Relaxed crystal structures

BaHfSnTe5 (I4/mmm), relaxed in r2SCAN:
{"group": "I4/mmm", "cell": {"a": 6.233, "c": 28.135}, "sites": [["Ba", "4e", 0, 0, 0.0947], ["Hf", "4d", 0, 0.5, 0.25], ["Sn", "4e", 0, 0, 0.3632], ["Te", "4e", 0, 0, 0.2569], ["Te", "8g", 0, 0.5, 0.1503], ["Te", "8h", 0.2549, 0.2549, 0]]}

BaHfSnTe5 (P21/m), relaxed in r2SCAN:
{"group": "P2_1/m", "cell": {"a": 8.476, "b": 4.274, "c": 17.168, "beta": 105.17}, "sites": [["Ba", "2e", 0.1267, 0.75, 0.3966], ["Hf", "2e", 0.1708, 0.25, 0.0814], ["Sn", "2e", 0.5156, 0.75, 0.2638], ["Te", "2e", -0.0666, 0.75, 0.0906], ["Te", "2e", 0.2601, 0.25, 0.2592], ["Te", "2e", 0.5986, 0.25, -0.0807], ["Te", "2e", 0.8057, 0.25, 0.3862], ["Te", "2e", 0.5879, 0.75, 0.4664]]}

BaHfSnTe5 (C2/m), relaxed in r2SCAN:
{"group": "C2/m", "cell": {"a": 30.828, "b": 4.343, "c": 9.246, "beta": 96.92}, "sites": [["Ba", "4i", 0.1572, 0.5, 0.8735], ["Hf", "4i", 0.2209, 0, 0.3333], ["Sn", "4i", 0.0704, 0, 0.3651], ["Te", "4i", 0.1918, 0.5, 0.512], ["Te", "4i", 0.1362, 0, 0.1677], ["Te", "4i", 0.2501, 0, 0.8376], ["Te", "4i", 0.0895, 0, 0.6625], ["Te", "4i", 1.0166, 0.5, 0.2794]]}

BaHfSnTe5 (P1), relaxed in r2SCAN:
{"group": "P1", "cell": {"a": 7.117, "b": 6.997, "c": 61.114, "alpha": 90.42, "beta": 89.71, "gamma": 120.49}, "sites": [["Ba", "1a", 0, 0, 0], ["Ba", "1a", 0.67, 0.3794, 0.0502], ["Ba", "1a", 0.3671, 0.7864, 0.0938], ["Ba", "1a", 0.0631, 0.1731, 0.1409], ["Ba", "1a", 0.7559, 0.5784, 0.1867], ["Ba", "1a", 0.4601, 0.9767, 0.2328], ["Ba", "1a", 0.148, 0.3718, 0.2793], ["Ba", "1a", 0.8578, 0.7763, 0.3245], ["Ba", "1a", 0.5295, 0.1592, 0.3714], ["Te", "1a", 0.2306, 0.7781, 0.0363], ["Te", "1a", 0.4175, 0.5681, 0.0129], ["Te", "1a", 0.203, 0.1982, 0.0837], ["Te", "1a", 0.8366, 0.9668, 0.0566], ["Te", "1a", 0.6223, 0.5841, 0.1288], ["Te", "1a", 0.8075, 0.3752, 0.1052], ["Te", "1a", 0.6023, 0.9915, 0.1756], ["Te", "1a", 0.2234, 0.7642, 0.1503], ["Te", "1a", 0.0257, 0.3871, 0.2215], ["Te", "1a", 0.1916, 0.1665, 0.1968], ["Te", "1a", -0.0001, 0.7839, 0.2673], ["Te", "1a", 0.6129, 0.5661, 0.2431], ["Te", "1a", 0.4281, 0.1897, 0.3142], ["Te", "1a", 0.5781, 0.9597, 0.2887], ["Te", "1a", 0.3977, 0.5809, 0.3586], ["Te", "1a", 0.0015, 0.3624, 0.3358], ["Te", "1a", 0.8594, 1.0154, 0.4031], ["Te", "1a", -0.0261, 0.7454, 0.3802], ["Sn", "1a", 0.4464, 0.6466, 0.4166], ["Te", "1a", 0.6708, 0.6424, 0.4608], ["Te", "1a", 1.0566, 0.3445, 0.4605], ["Te", "1a", 0.3793, 0.9942, 0.4361], ["Sn", "1a", 1.1027, 0.7663, 0.4757], ["Sn", "1a", 0.3459, 0.3006, 0.4923], ["Sn", "1a", 0.6333, 1.0235, 0.4764], ["Te", "1a", 0.357, 0.629, 0.5263], ["Te", "1a", 0.7005, 0.3092, 0.5282], ["Te", "1a", 1.0124, 0.9631, 0.5288], ["Sn", "1a", 0.6752, 0.6263, 0.5577], ["Sn", "1a", 1.0239, 0.3101, 0.5574], ["Sn", "1a", 0.3594, 0.9753, 0.5558], ["Te", "1a", 1.0188, 0.6466, 0.5936], ["Te", "1a", 0.3379, 0.282, 0.5927], ["Te", "1a", 0.7008, 0.9685, 0.5941], ["Sn", "1a", 0.3483, 0.632, 0.6196], ["Sn", "1a", 0.6828, 0.3044, 0.6201], ["Te", "1a", 0.671, 0.6358, 0.6733], ["Te", "1a", 1.0042, 0.3025, 0.6733], ["Te", "1a", 0.3378, 0.9692, 0.6732], ["Hf", "1a", 0.3387, 0.6373, 0.7015], ["Hf", "1a", 0.672, 0.3039, 0.7015], ["Hf", "1a", 1.0055, 0.9705, 0.7014], ["Te", "1a", 1.0069, 0.6388, 0.7293], ["Te", "1a", 0.34, 0.3052, 0.7293], ["Te", "1a", 0.6736, 0.972, 0.7293], ["Te", "1a", 0.6746, 0.6419, 0.787], ["Te", "1a", 1.0079, 0.3085, 0.787], ["Te", "1a", 0.3413, 0.9752, 0.787], ["Hf", "1a", 0.3425, 0.6433, 0.815], ["Hf", "1a", 0.6759, 0.31, 0.815], ["Hf", "1a", 1.0092, 0.9766, 0.815], ["Te", "1a", 1.0104, 0.6447, 0.843], ["Te", "1a", 0.3437, 0.3114, 0.843], ["Te", "1a", 0.6771, 0.978, 0.843], ["Te", "1a", 0.6778, 0.6488, 0.9004], ["Te", "1a", 1.0125, 0.3139, 0.9004], ["Te", "1a", 0.3445, 0.98, 0.9003], ["Hf", "1a", 0.3449, 0.6483, 0.928], ["Hf", "1a", 0.6814, 0.3169, 0.9276], ["Hf", "1a", 1.0134, 0.9812, 0.928], ["Te", "1a", 1.0134, 0.648, 0.9571], ["Te", "1a", 0.352, 0.3177, 0.9563], ["Te", "1a", 0.6773, 0.9852, 0.9564]]}

HfSnTe3 (R-3), relaxed in r2SCAN:
{"group": "R-3", "cell": {"a": 7.429, "c": 21.324}, "sites": [["Hf", "6c", 0, 0, 0.3402], ["Sn", "6c", 0, 0, 0.1457], ["Te", "18f", 0.371, 0.0107, 0.0776]]}

BaHfSnTe5 (P1), relaxed in r2SCAN:
{"group": "P1", "cell": {"a": 7.155, "b": 7.084, "c": 60.669, "alpha": 90.5, "beta": 88.76, "gamma": 120.28}, "sites": [["Ba", "1a", 0, 0, 0], ["Ba", "1a", 0.6474, 0.3567, 0.0502], ["Ba", "1a", 0.3393, 0.7636, 0.0936], ["Ba", "1a", 0.0306, 0.1495, 0.1409], ["Ba", "1a", 0.7142, 0.5483, 0.1867], ["Ba", "1a", 0.4096, 0.943, 0.2318], ["Ba", "1a", 0.1097, 0.3237, 0.2797], ["Te", "1a", 0.2007, 0.753, 0.0364], ["Te", "1a", 0.4265, 0.5782, 0.0136], ["Te", "1a", 0.1774, 0.1792, 0.084], ["Te", "1a", 0.8199, 0.9436, 0.0565], ["Te", "1a", 0.5912, 0.5599, 0.1289], ["Te", "1a", 0.7803, 0.3529, 0.1055], ["Te", "1a", 0.5621, 0.9604, 0.1756], ["Te", "1a", 0.1865, 0.7393, 0.1506], ["Te", "1a", -0.0194, 0.3569, 0.2225], ["Te", "1a", 0.1453, 0.1369, 0.1973], ["Te", "1a", -0.041, 0.7596, 0.2687], ["Te", "1a", 0.5794, 0.548, 0.2433], ["Te", "1a", 0.1446, 0.01, 0.3224], ["Te", "1a", 0.4721, 0.6703, 0.3207], ["Te", "1a", 0.7923, 0.3334, 0.3228], ["Sn", "1a", 0.7924, 0.0005, 0.3515], ["Sn", "1a", 0.1378, 0.6631, 0.3511], ["Sn", "1a", 0.4556, 0.3451, 0.3523], ["Te", "1a", 0.4547, 0.0062, 0.3809], ["Te", "1a", 0.7966, 0.6676, 0.381], ["Te", "1a", 0.1149, 0.3297, 0.3821], ["Ba", "1a", 0.4588, 0.6771, 0.4229], ["Te", "1a", 0.7917, 0.0147, 0.4642], ["Te", "1a", 0.113, 0.6742, 0.4643], ["Te", "1a", 0.4533, 0.3359, 0.4642], ["Sn", "1a", 0.4463, -0.0002, 0.4937], ["Sn", "1a", 0.7752, 0.6759, 0.4937], ["Sn", "1a", 0.1226, 0.3465, 0.4936], ["Te", "1a", 0.1091, 0.0065, 0.5273], ["Te", "1a", 0.4421, 0.6727, 0.5275], ["Te", "1a", 0.7762, 0.3399, 0.527], ["Sn", "1a", 0.7717, 0.0134, 0.5606], ["Sn", "1a", 0.0953, 0.6658, 0.5606], ["Sn", "1a", 0.4441, 0.3371, 0.5606], ["Te", "1a", 0.4254, -0.003, 0.5903], ["Te", "1a", 0.7651, 0.6781, 0.5903], ["Te", "1a", 0.1064, 0.3385, 0.5902], ["Ba", "1a", 0.761, 0.3366, 0.63], ["Te", "1a", 0.7543, -0.0017, 0.6731], ["Te", "1a", 0.0913, 0.6723, 0.6731], ["Te", "1a", 0.4175, 0.3353, 0.6731], ["Hf", "1a", 0.0812, 0.0014, 0.7018], ["Hf", "1a", 0.4144, 0.6678, 0.7017], ["Hf", "1a", 0.7479, 0.3346, 0.7016], ["Te", "1a", 0.4086, 0.0013, 0.7291], ["Te", "1a", 0.7413, 0.6668, 0.7291], ["Te", "1a", 0.074, 0.3341, 0.7292], ["Te", "1a", 0.7287, -0.0007, 0.7871], ["Te", "1a", 0.062, 0.666, 0.7871], ["Te", "1a", 0.3954, 0.3327, 0.7871], ["Hf", "1a", 0.0556, -0.0013, 0.815], ["Hf", "1a", 0.389, 0.6654, 0.815], ["Hf", "1a", 0.7223, 0.332, 0.815], ["Te", "1a", 0.3826, -0.0019, 0.8429], ["Te", "1a", 0.7159, 0.6647, 0.8429], ["Te", "1a", 0.0492, 0.3314, 0.8429], ["Te", "1a", 0.7036, -0.0042, 0.9008], ["Te", "1a", 0.0375, 0.6638, 0.9008], ["Te", "1a", 0.369, 0.331, 0.9008], ["Hf", "1a", 0.0316, -0.0035, 0.9283], ["Hf", "1a", 0.3639, 0.665, 0.9284], ["Hf", "1a", 0.6953, 0.3277, 0.928], ["Te", "1a", 0.3589, -0.0034, 0.9574], ["Te", "1a", 0.69, 0.658, 0.9565], ["Te", "1a", 0.0219, 0.3327, 0.9567]]}

BaHfSnTe5 (P1), relaxed in r2SCAN:
{"group": "P1", "cell": {"a": 7.095, "b": 6.803, "c": 62.118, "alpha": 90.32, "beta": 89.53, "gamma": 119.92}, "sites": [["Ba", "1a", 0, 0, 0], ["Ba", "1a", 0.6565, 0.366, 0.0505], ["Ba", "1a", 0.3551, 0.776, 0.0934], ["Ba", "1a", 0.0395, 0.1547, 0.1405], ["Ba", "1a", 0.7343, 0.5635, 0.1854], ["Ba", "1a", 0.4234, 0.9488, 0.2318], ["Ba", "1a", 0.116, 0.3552, 0.277], ["Ba", "1a", 0.8104, 0.7437, 0.3236], ["Ba", "1a", 0.4908, 0.1348, 0.367], ["Te", "1a", 0.218, 0.7664, 0.0364], ["Te", "1a", 0.4209, 0.5679, 0.013], ["Te", "1a", 0.1884, 0.1876, 0.0837], ["Te", "1a", 0.8316, 0.957, 0.0561], ["Te", "1a", 0.5985, 0.5653, 0.1283], ["Te", "1a", 0.7961, 0.3647, 0.1047], ["Te", "1a", 0.5752, 0.9762, 0.175], ["Te", "1a", 0.2058, 0.7465, 0.1492], ["Te", "1a", -0.0144, 0.3592, 0.22], ["Te", "1a", 0.1725, 0.1523, 0.1957], ["Te", "1a", -0.0411, 0.7676, 0.2664], ["Te", "1a", 0.5864, 0.539, 0.241], ["Te", "1a", 0.3732, 0.1551, 0.3111], ["Te", "1a", 0.5551, 0.9419, 0.2871], ["Te", "1a", 0.3504, 0.5544, 0.3581], ["Te", "1a", -0.0264, 0.3353, 0.333], ["Te", "1a", 0.764, -0.0514, 0.4031], ["Te", "1a", 0.9255, 0.7075, 0.3801], ["Sn", "1a", 0.2988, 0.6654, 0.4191], ["Te", "1a", 0.3917, 0.1347, 0.4211], ["Sn", "1a", 0.9315, 0.962, 0.4485], ["Te", "1a", 0.8989, 0.3706, 0.4602], ["Sn", "1a", 0.4386, 0.1999, 0.4686], ["Te", "1a", 0.4826, 0.6673, 0.4664], ["Sn", "1a", 0.0106, 0.3783, 0.5066], ["Te", "1a", -0.0138, 0.9319, 0.5133], ["Sn", "1a", 0.5215, 0.7641, 0.5163], ["Te", "1a", 0.5625, 0.2198, 0.5195], ["Sn", "1a", 0.0729, 0.9546, 0.5638], ["Te", "1a", 0.0424, 0.4896, 0.5643], ["Sn", "1a", 0.5815, 0.3093, 0.5727], ["Te", "1a", 0.604, 0.7668, 0.5706], ["Sn", "1a", 0.1166, 0.4707, 0.611], ["Te", "1a", 0.0994, 0.0329, 0.6151], ["Sn", "1a", 0.6311, 0.8476, 0.6189], ["Te", "1a", 0.6627, 0.3023, 0.6204], ["Te", "1a", 0.6822, 0.6654, 0.6764], ["Te", "1a", 0.0165, 0.3318, 0.6763], ["Te", "1a", 0.3489, 0.9971, 0.6764], ["Hf", "1a", 0.3494, 0.663, 0.7045], ["Hf", "1a", 0.6825, 0.3284, 0.7043], ["Hf", "1a", 0.0168, 0.9959, 0.7043], ["Te", "1a", 0.0156, 0.6598, 0.7322], ["Te", "1a", 0.3502, 0.3269, 0.7322], ["Te", "1a", 0.6841, 0.9942, 0.7322], ["Te", "1a", 0.6815, 0.6573, 0.7889], ["Te", "1a", 0.0149, 0.3239, 0.7889], ["Te", "1a", 0.3482, 0.9906, 0.7889], ["Hf", "1a", 0.3485, 0.655, 0.8168], ["Hf", "1a", 0.6818, 0.3217, 0.8168], ["Hf", "1a", 0.0151, 0.9883, 0.8168], ["Te", "1a", 0.0154, 0.6528, 0.8447], ["Te", "1a", 0.3488, 0.3194, 0.8447], ["Te", "1a", 0.6821, 0.9861, 0.8447], ["Te", "1a", 0.6805, 0.6507, 0.901], ["Te", "1a", 0.015, 0.3161, 0.901], ["Te", "1a", 0.3469, 0.9821, 0.901], ["Hf", "1a", 0.3471, 0.6466, 0.9286], ["Hf", "1a", 0.6827, 0.3148, 0.9282], ["Hf", "1a", 0.0149, 0.9794, 0.9286], ["Te", "1a", 0.0142, 0.6421, 0.9575], ["Te", "1a", 0.3526, 0.3126, 0.9567], ["Te", "1a", 0.6779, 0.9794, 0.9568]]}

BaHfSnTe5 (Pm), relaxed in r2SCAN:
{"group": "Pm", "cell": {"a": 6.902, "b": 8.468, "c": 40.412, "beta": 91.71}, "sites": [["Ba", "2c", 0, 0.25, 0.997], ["Ba", "2c", 0.5172, 0.2499, 0.0896], ["Ba", "2c", 0.0329, 0.2489, 0.1844], ["Ba", "2c", 0.5469, 0.2533, 0.2804], ["Te", "1a", 0.6245, 0, 0.02], ["Te", "1a", 0.3529, 0, 0.9675], ["Te", "1b", 0.3806, 0.5, 0.0212], ["Te", "1b", 0.6301, 0.5, 0.9688], ["Te", "1b", 0.1557, 0.5, 0.1164], ["Te", "1b", 0.8843, 0.5, 0.0643], ["Te", "1a", 0.8867, 0, 0.116], ["Te", "1a", 0.1419, 0, 0.0641], ["Te", "1a", 0.667, 0, 0.2121], ["Te", "1a", 0.4014, 0, 0.1587], ["Te", "1b", 0.4039, 0.5, 0.2114], ["Te", "1b", 0.6592, 0.5, 0.1594], ["Te", "1b", 0.1751, 0.5, 0.3071], ["Te", "1b", 0.914, 0.5, 0.2531], ["Te", "1a", 0.9247, 0, 0.3015], ["Te", "1a", 0.1896, 0, 0.251], ["Te", "1a", 0.4572, 0, 0.3662], ["Te", "1b", 0.6723, 0.5, 0.3571], ["Sn", "1a", 0.0198, 0, 0.3772], ["Sn", "1b", 1.0785, 0.5, 0.3833], ["Sn", "2c", 0.5444, 0.2772, 0.4112], ["Te", "2c", -0.0421, 0.2455, 0.4296], ["Sn", "1a", 1.101, 0, 0.4954], ["Sn", "1b", 1.1052, 0.5, 0.4946], ["Te", "1a", 0.5505, 0, 0.4895], ["Te", "1b", 0.5561, 0.5, 0.4935], ["Sn", "2c", 0.6208, 0.2427, 0.5414], ["Te", "2c", 1.0552, 0.252, 0.5448], ["Te", "1a", 0.3163, 0, 0.6349], ["Te", "1b", 0.3163, 0.5, 0.6349], ["Te", "2c", 0.8145, 0.25, 0.6358], ["Hf", "1a", 0.6606, 0, 0.6774], ["Hf", "1b", 0.6606, 0.5, 0.6774], ["Hf", "2c", 0.1631, 0.25, 0.6772], ["Te", "1a", 1.0071, 0, 0.7188], ["Te", "1b", 1.0072, 0.5, 0.7188], ["Te", "2c", 0.5055, 0.25, 0.7194], ["Te", "1a", 0.3594, 0, 0.8063], ["Te", "1b", 0.3606, 0.5, 0.8067], ["Te", "2c", 0.8658, 0.2502, 0.8063], ["Hf", "1a", 0.7055, 0, 0.8477], ["Hf", "1b", 0.7079, 0.5, 0.8479], ["Hf", "2c", 0.2109, 0.2502, 0.8485], ["Te", "1a", 1.0528, 0, 0.8907], ["Te", "1b", 1.0526, 0.5, 0.8913], ["Te", "2c", 0.5551, 0.2491, 0.8895]]}

HfSnTe3 (Pnma), relaxed in r2SCAN:
{"group": "Pnma", "cell": {"a": 10.582, "b": 4.104, "c": 15.902}, "sites": [["Hf", "4c", 0.1533, 0.25, 0.0492], ["Sn", "4c", 0.4337, 0.75, 0.1598], ["Te", "4c", -0.0192, 0.75, 0.1096], ["Te", "4c", 0.3237, 0.75, 0.9875], ["Te", "4c", 0.2575, 0.25, 0.2169]]}

BaHfSnTe5 (P-1), relaxed in r2SCAN:
{"group": "P-1", "cell": {"a": 7.08, "b": 7.981, "c": 41.852, "alpha": 90.71, "beta": 97.76, "gamma": 90.53}, "sites": [["Hf", "2i", -0.0524, 0.8873, 0.1853], ["Hf", "2i", -0.0384, 0.3793, 0.1873], ["Hf", "2i", 0.9051, 0.1316, 0.102], ["Hf", "2i", 0.9052, 0.6302, 0.1018], ["Sn", "2i", 0.0918, 0.1537, 0.2812], ["Sn", "2i", 0.0486, 0.6197, 0.2699], ["Sn", "2i", 0.8343, 0.8745, 0.0183], ["Sn", "2i", 0.8367, 0.3762, 0.0188], ["Te", "2i", 0.1856, 0.1337, 0.1588], ["Te", "2i", 0.1819, 0.6392, 0.1598], ["Te", "2i", 0.6738, 0.8816, 0.1287], ["Te", "2i", 0.6819, 0.3788, 0.1298], ["Te", "2i", 0.7608, 0.1385, 0.2199], ["Te", "2i", 0.729, 0.6332, 0.2115], ["Te", "2i", 0.1315, 0.8799, 0.0744], ["Te", "2i", 0.1342, 0.381, 0.075], ["Te", "2i", 0.2413, 0.8945, 0.2426], ["Te", "2i", 0.2822, 0.3886, 0.2411], ["Te", "2i", 0.6102, 0.1255, 0.0456], ["Te", "2i", 0.6088, 0.6252, 0.046], ["Ba", "2i", 0.5996, 0.7119, 0.2901], ["Ba", "2i", 0.6698, 0.7439, 0.3968], ["Ba", "2i", 0.1616, 0.2421, 0.389], ["Ba", "2i", 0.7503, 0.7501, 0.5001], ["Te", "2i", 0.7328, 0.3717, 0.3402], ["Te", "2i", 0.4847, 0.0963, 0.3365], ["Te", "2i", -0.0111, 0.8638, 0.3432], ["Te", "2i", 0.2706, 0.6178, 0.3439], ["Te", "2i", 0.567, 0.3724, 0.4458], ["Te", "2i", 0.8448, 0.122, 0.4455], ["Te", "2i", 0.3335, 0.8841, 0.4472], ["Te", "2i", 0.084, 0.609, 0.4473]]}

BaHfSnTe5 (Pc), relaxed in r2SCAN:
{"group": "Pn", "cell": {"a": 7.964, "b": 41.948, "c": 7.085, "beta": 90.52}, "sites": [["Hf", "2a", 0.874, 0.1888, 0.8], ["Hf", "2a", 0.3658, 0.1909, 0.8121], ["Hf", "2a", 0.1251, 0.1062, 0.8204], ["Hf", "2a", 0.6236, 0.106, 0.8206], ["Sn", "2a", 0.1342, 0.2838, 0.8679], ["Sn", "2a", 0.6003, 0.2725, 0.8333], ["Sn", "2a", 0.8735, 0.024, 0.8149], ["Sn", "2a", 0.3758, 0.0248, 0.8193], ["Te", "2a", 0.1228, 0.1624, 0.0574], ["Te", "2a", 0.6282, 0.1633, 0.0531], ["Te", "2a", 0.8727, 0.1331, 0.5696], ["Te", "2a", 0.3698, 0.1342, 0.5772], ["Te", "2a", 0.1231, 0.2232, 0.5855], ["Te", "2a", 0.6185, 0.2148, 0.5602], ["Te", "2a", 0.8748, 0.0788, 0.07], ["Te", "2a", 0.3761, 0.0799, 0.0733], ["Te", "2a", 0.8774, 0.2456, 0.0475], ["Te", "2a", 0.3717, 0.244, 0.0903], ["Te", "2a", 0.1235, 0.0511, 0.5688], ["Te", "2a", 0.622, 0.0515, 0.5667], ["Ba", "2a", 0.6915, 0.2924, 0.3682], ["Ba", "2a", 0.7158, 0.398, 0.353], ["Ba", "2a", 0.2146, 0.3903, 0.8509], ["Ba", "2a", 0.7141, 0.5, 0.3505], ["Te", "2a", 0.3477, 0.3421, 0.4611], ["Te", "2a", 0.0721, 0.3385, 0.2159], ["Te", "2a", 0.8395, 0.3449, 0.7149], ["Te", "2a", 0.5933, 0.3456, 0.9963], ["Te", "2a", 0.3407, 0.4465, 0.2109], ["Te", "2a", 0.0903, 0.4462, 0.4891], ["Te", "2a", 0.8526, 0.4478, 0.9764], ["Te", "2a", 0.577, 0.4479, 0.7268]]}

BaHfSnTe5 (P-1), relaxed in r2SCAN:
{"group": "P-1", "cell": {"a": 7.267, "b": 8.087, "c": 20.251, "alpha": 91.03, "beta": 97.14, "gamma": 94.23}, "sites": [["Hf", "2i", 0.019, 0.3801, 0.0839], ["Hf", "2i", 0.03, 0.8764, 0.088], ["Sn", "2i", 0.2061, 0.6639, 0.2795], ["Sn", "2i", 0.148, 0.1234, 0.266], ["Te", "2i", 0.2526, 0.6387, 0.0296], ["Te", "2i", 0.2435, 0.1445, 0.0294], ["Te", "2i", 0.8402, 0.622, 0.1552], ["Te", "2i", 0.8199, 0.1154, 0.1439], ["Te", "2i", 0.3179, 0.402, 0.1994], ["Te", "2i", 0.3524, 0.9068, 0.1938], ["Ba", "2i", 0.736, 0.3355, 0.2884], ["Ba", "2i", 0.7945, 0.2062, 0.5353], ["Te", "2i", 0.7864, 0.9591, 0.3836], ["Te", "2i", 0.5693, 0.6585, 0.3805], ["Te", "2i", 0.1012, 0.3612, 0.4216], ["Te", "2i", 0.4142, 0.1765, 0.4036]]}

BaHfSnTe5 (Pmc21), relaxed in r2SCAN:
{"group": "Pmc2_1", "cell": {"a": 8.537, "b": 26.3, "c": 10.405}, "sites": [["Ba", "4c", 0.2392, 0.1732, 0], ["Ba", "4c", 0.251, 0.0218, 0.3654], ["Hf", "2a", 0, 0.3795, 0.9039], ["Hf", "2b", 0.5, 0.3798, 0.9053], ["Hf", "4c", 0.2545, 0.3267, 0.2333], ["Sn", "2a", 0, 0.2533, 0.5306], ["Sn", "2b", 0.5, 0.2251, 0.543], ["Sn", "4c", 0.2496, 0.4377, 0.6138], ["Te", "2a", 0, 0.058, 0.6436], ["Te", "2a", 0, 0.0673, 0.9955], ["Te", "2a", 0, 0.1142, 0.2353], ["Te", "2a", 0, 0.1628, 0.7107], ["Te", "2a", 0, 0.2852, 0.0592], ["Te", "2a", 0, 0.3635, 0.3861], ["Te", "2a", 0, 0.4765, 0.7858], ["Te", "2b", 0.5, 0.0172, 0.109], ["Te", "2b", 0.5, 0.1015, 0.8182], ["Te", "2b", 0.5, 0.1139, 0.5514], ["Te", "2b", 0.5, 0.1164, 0.2059], ["Te", "2b", 0.5, 0.2844, 0.0553], ["Te", "2b", 0.5, 0.3623, 0.3907], ["Te", "2b", 0.5, 0.4764, 0.7849], ["Te", "4c", 0.2499, 0.3377, 0.7432], ["Te", "4c", 0.2502, 0.4163, 0.0736], ["Te", "4c", 0.2511, 0.2264, 0.3486]]}

BaHfSnTe5 (P-1), relaxed in r2SCAN:
{"group": "P-1", "cell": {"a": 7.193, "b": 11.349, "c": 15.839, "alpha": 71.13, "beta": 81.44, "gamma": 89.87}, "sites": [["Ba", "2i", 0.2027, 0.0606, 0.1356], ["Ba", "2i", 0.2211, 0.6294, 0.0072], ["Hf", "2i", 0.192, 0.7472, 0.6499], ["Hf", "2i", 0.2714, 0.0899, 0.4482], ["Sn", "2i", 0.2289, 0.319, 0.794], ["Sn", "2i", 0.3263, 0.4383, 0.2647], ["Te", "2i", 0.0043, 0.3476, 0.1764], ["Te", "2i", 0.0352, 0.9892, 0.6265], ["Te", "2i", 0.0971, 0.3215, 0.4393], ["Te", "2i", 0.1483, 0.7301, 0.1952], ["Te", "2i", 0.255, 0.95, 0.9446], ["Te", "2i", 0.3029, 0.3486, 0.9539], ["Te", "2i", 0.3608, 0.514, 0.6369], ["Te", "2i", 0.3932, 0.1037, 0.7711], ["Te", "2i", 0.4276, 0.8442, 0.4716], ["Te", "2i", 0.4921, 0.1879, 0.2724]]}
